Relaxed structures from a DFT study of the etch step (*Si)2(*SiH)SiF + HF(g) + HF(g) → (*Si)2SiF2 + *SiH2 + HF(g) (HF breaking the Si-Si dimer bond, with a second HF as the proton's relay) on Si(100)-(2×1), with one H on each dimer atom

They can include metastable forms and reference structures, such as a clean host or a free molecule. Learned potentials proposed many of the starting structures, and made any amorphous part.

A slab (F3H25Si56), relaxed in r2SCAN+rVV10 with the first 32 atoms held:
84
Lattice="10.8715 0 0 0 10.8715 0 0 0 27.5" pbc="T T F"
H 0.806 0.806 6.005
H 6.239 0.804 6
H 1.912 1.912 6.005
H 7.35 1.914 6
H 3.524 3.524 6.005
H 8.957 3.522 6
H 4.63 4.63 6.005
H 10.068 4.632 6
H 0.804 6.239 6
H 6.242 6.242 6.005
H 7.348 7.348 6.005
H 1.914 7.35 6
H 3.522 8.957 6
H 8.959 8.959 6.005
H 4.632 10.068 6
H 10.066 10.066 6.005
Si 0 0 6.928
Si 5.436 0 6.928
Si 2.718 2.718 6.928
Si 8.154 2.718 6.928
Si 0 5.436 6.928
Si 5.436 5.436 6.928
Si 2.718 8.154 6.928
Si 8.154 8.154 6.928
Si 4.077 1.359 8.287
Si 9.513 1.359 8.287
Si 1.359 4.077 8.287
Si 6.795 4.077 8.287
Si 4.077 6.795 8.287
Si 9.513 6.795 8.287
Si 1.359 9.513 8.287
Si 6.795 9.513 8.287
Si 8.13 0.025 9.643
Si 5.461 2.694 9.645
Si 10.846 2.742 9.642
Si 8.171 5.414 9.644
Si 2.697 5.458 9.644
Si 0.025 8.131 9.643
Si 5.412 8.174 9.644
Si 2.742 10.848 9.642
Si 1.357 1.358 10.912
Si 4.082 4.079 10.918
Si 6.788 6.792 10.925
Si 9.513 9.513 10.914
Si 6.797 1.359 11.087
Si 9.506 4.076 11.081
Si 1.364 6.795 11.082
Si 4.078 9.513 11.082
Si 0.001 -0.001 12.231
Si 2.726 2.711 12.223
Si 8.154 8.156 12.228
Si 5.438 5.426 12.254
Si 8.153 2.719 12.493
Si 10.863 5.442 12.47
Si 2.72 8.157 12.486
Si 5.44 10.865 12.484
Si 9.59 1.279 13.726
Si 4.004 1.43 13.718
Si 1.417 3.991 13.696
Si 4.164 6.738 13.742
Si 9.432 6.872 13.715
Si 6.872 9.429 13.725
Si 1.282 9.59 13.724
Si 6.728 4.153 13.754
Si 2.217 0.505 14.941
Si 0.512 2.205 14.941
Si 3.226 4.906 14.877
Si 10.365 8.655 14.939
Si 8.663 10.359 14.944
Si 4.936 3.204 14.954
Si 7.668 5.944 14.966
Si 5.964 7.646 14.973
H 2.596 0.132 16.335
H 0.141 2.6 16.331
H 8.111 5.576 16.337
H 5.578 8.06 16.35
H 10.744 8.272 16.331
H 8.287 10.737 16.338
H 5.253 2.812 16.356
F 2.715 5.307 16.399
F 5.703 5.37 17.389
H 3.136 4.751 17.852
H 5.059 5.003 17.969
F 3.641 4.46 18.594

A slab (F3H25Si56), relaxed in r2SCAN+rVV10 with the first 32 atoms held:
84
Lattice="10.8715 0 0 0 10.8715 0 0 0 27.5" pbc="T T F"
H 0.806 0.806 6.005
H 6.239 0.804 6
H 1.912 1.912 6.005
H 7.35 1.914 6
H 3.524 3.524 6.005
H 8.957 3.522 6
H 4.63 4.63 6.005
H 10.068 4.632 6
H 0.804 6.239 6
H 6.242 6.242 6.005
H 7.348 7.348 6.005
H 1.914 7.35 6
H 3.522 8.957 6
H 8.959 8.959 6.005
H 4.632 10.068 6
H 10.066 10.066 6.005
Si 0 0 6.928
Si 5.436 0 6.928
Si 2.718 2.718 6.928
Si 8.154 2.718 6.928
Si 0 5.436 6.928
Si 5.436 5.436 6.928
Si 2.718 8.154 6.928
Si 8.154 8.154 6.928
Si 4.077 1.359 8.287
Si 9.513 1.359 8.287
Si 1.359 4.077 8.287
Si 6.795 4.077 8.287
Si 4.077 6.795 8.287
Si 9.513 6.795 8.287
Si 1.359 9.513 8.287
Si 6.795 9.513 8.287
Si 8.132 0.024 9.643
Si 5.461 2.696 9.644
Si 10.846 2.742 9.642
Si 8.172 5.413 9.644
Si 2.696 5.46 9.644
Si 0.025 8.13 9.643
Si 5.412 8.174 9.644
Si 2.741 10.848 9.642
Si 1.356 1.359 10.913
Si 4.081 4.08 10.918
Si 6.789 6.792 10.925
Si 9.514 9.512 10.915
Si 6.797 1.361 11.084
Si 9.509 4.078 11.081
Si 1.361 6.795 11.085
Si 4.076 9.509 11.081
Si 2.72 2.718 12.224
Si 8.157 8.153 12.228
Si 0.002 10.87 12.232
Si 5.432 5.432 12.254
Si 8.158 2.718 12.489
Si 10.865 5.44 12.478
Si 2.721 8.154 12.489
Si 5.443 10.862 12.475
Si 9.593 1.28 13.726
Si 3.998 1.419 13.704
Si 1.424 3.997 13.709
Si 6.738 4.161 13.743
Si 4.16 6.734 13.75
Si 9.432 6.87 13.723
Si 6.875 9.431 13.719
Si 1.281 9.587 13.726
Si 2.212 0.507 14.941
Si 0.511 2.21 14.944
Si 4.925 3.21 14.905
Si 3.214 4.922 14.925
Si 10.364 8.657 14.944
Si 8.661 10.362 14.94
Si 7.655 5.954 14.971
Si 5.955 7.66 14.969
H 2.605 0.139 16.334
H 0.138 2.595 16.336
H 5.308 2.76 16.293
H 8.073 5.575 16.348
H 5.579 8.092 16.341
H 10.742 8.279 16.337
H 8.28 10.74 16.333
F 2.747 5.286 16.425
F 5.432 5.571 17.338
H 4.486 3.061 17.647
H 4.873 5.024 17.855
F 4.196 3.54 18.401

A slab (F3H25Si56), relaxed in r2SCAN+rVV10 with the first 32 atoms held:
84
Lattice="10.8715 0 0 0 10.8715 0 0 0 27.5" pbc="T T F"
H 0.806 0.806 6.005
H 6.239 0.804 6
H 1.912 1.912 6.005
H 7.35 1.914 6
H 3.524 3.524 6.005
H 8.957 3.522 6
H 4.63 4.63 6.005
H 10.068 4.632 6
H 0.804 6.239 6
H 6.242 6.242 6.005
H 7.348 7.348 6.005
H 1.914 7.35 6
H 3.522 8.957 6
H 8.959 8.959 6.005
H 4.632 10.068 6
H 10.066 10.066 6.005
Si 0 0 6.928
Si 5.436 0 6.928
Si 2.718 2.718 6.928
Si 8.154 2.718 6.928
Si 0 5.436 6.928
Si 5.436 5.436 6.928
Si 2.718 8.154 6.928
Si 8.154 8.154 6.928
Si 4.077 1.359 8.287
Si 9.513 1.359 8.287
Si 1.359 4.077 8.287
Si 6.795 4.077 8.287
Si 4.077 6.795 8.287
Si 9.513 6.795 8.287
Si 1.359 9.513 8.287
Si 6.795 9.513 8.287
Si 8.131 0.025 9.643
Si 5.462 2.694 9.644
Si 10.846 2.742 9.643
Si 8.171 5.414 9.644
Si 2.698 5.459 9.643
Si 0.024 8.131 9.643
Si 5.412 8.175 9.644
Si 2.741 10.848 9.642
Si 1.357 1.358 10.913
Si 4.082 4.079 10.919
Si 6.789 6.792 10.925
Si 9.512 9.514 10.914
Si 6.797 1.359 11.088
Si 9.505 4.076 11.081
Si 1.364 6.796 11.082
Si 4.078 9.513 11.083
Si 0.001 -0.001 12.232
Si 2.726 2.712 12.224
Si 8.154 8.156 12.228
Si 5.439 5.425 12.254
Si 8.153 2.719 12.494
Si 10.863 5.442 12.47
Si 2.72 8.157 12.486
Si 5.44 10.866 12.484
Si 9.59 1.278 13.726
Si 4.005 1.431 13.719
Si 1.416 3.992 13.698
Si 4.165 6.738 13.741
Si 9.433 6.872 13.715
Si 6.872 9.428 13.727
Si 1.282 9.59 13.726
Si 6.728 4.153 13.755
Si 2.217 0.506 14.942
Si 0.512 2.205 14.942
Si 3.226 4.907 14.877
Si 10.365 8.655 14.94
Si 8.663 10.359 14.944
Si 4.935 3.204 14.956
Si 7.669 5.944 14.967
Si 5.964 7.645 14.973
H 2.596 0.133 16.336
H 0.141 2.6 16.332
H 8.112 5.576 16.337
H 10.743 8.273 16.333
H 8.286 10.737 16.338
H 5.25 2.815 16.359
F 2.718 5.311 16.399
H 5.578 8.058 16.35
F 5.725 5.362 17.393
H 3.136 4.85 17.886
H 5.066 5.064 17.996
F 3.634 4.615 18.653

A slab (F2H24Si56), relaxed in r2SCAN+rVV10 with the first 32 atoms held:
82
Lattice="10.8715 0 0 0 10.8715 0 0 0 27.5" pbc="T T F"
H 0.806 0.806 6.005
H 6.239 0.804 6
H 1.912 1.912 6.005
H 7.35 1.914 6
H 3.524 3.524 6.005
H 8.957 3.522 6
H 4.63 4.63 6.005
H 10.068 4.632 6
H 0.804 6.239 6
H 6.242 6.242 6.005
H 7.348 7.348 6.005
H 1.914 7.35 6
H 3.522 8.957 6
H 8.959 8.959 6.005
H 4.632 10.068 6
H 10.066 10.066 6.005
Si 0 0 6.928
Si 5.436 0 6.928
Si 2.718 2.718 6.928
Si 8.154 2.718 6.928
Si 0 5.436 6.928
Si 5.436 5.436 6.928
Si 2.718 8.154 6.928
Si 8.154 8.154 6.928
Si 4.077 1.359 8.287
Si 9.513 1.359 8.287
Si 1.359 4.077 8.287
Si 6.795 4.077 8.287
Si 4.077 6.795 8.287
Si 9.513 6.795 8.287
Si 1.359 9.513 8.287
Si 6.795 9.513 8.287
Si 8.128 0.026 9.642
Si 0 2.733 9.646
Si 5.46 2.693 9.645
Si 8.16 5.419 9.642
Si 2.692 5.462 9.644
Si 0.021 8.132 9.641
Si 5.42 8.154 9.646
Si 2.735 10.865 9.642
Si 4.075 4.079 10.916
Si 9.51 9.515 10.913
Si 1.391 1.382 10.964
Si 9.514 4.079 11.039
Si 6.772 6.762 10.964
Si 4.075 9.511 11.039
Si 6.795 1.359 11.087
Si 1.355 6.799 11.081
Si 0.003 0.003 12.229
Si 8.15 8.151 12.229
Si 2.773 2.752 12.303
Si 5.402 5.38 12.303
Si 10.834 5.44 12.449
Si 2.713 8.192 12.449
Si 8.176 2.74 12.451
Si 5.414 10.849 12.451
Si 9.59 1.295 13.706
Si 1.371 4.011 13.714
Si 4.143 6.783 13.714
Si 9.428 6.876 13.727
Si 6.859 9.435 13.706
Si 1.277 9.598 13.727
Si 4.063 1.417 13.757
Si 6.736 4.09 13.757
H 6.552 1.611 14.755
Si 2.224 0.509 14.94
Si 7.644 5.929 14.94
Si 10.355 8.67 14.944
Si 8.657 10.368 14.909
Si 0.502 2.2 14.953
Si 2.645 5.509 14.984
Si 5.953 7.652 14.953
Si 5.361 2.793 15.22
H 6.481 1.673 15.65
F 1.634 6.519 15.713
F 3.382 4.771 16.2
H 2.571 0.126 16.341
H 0.114 2.58 16.342
H 8.027 5.583 16.341
H 5.574 8.04 16.343
H 8.267 10.758 16.299
H 10.682 8.343 16.359
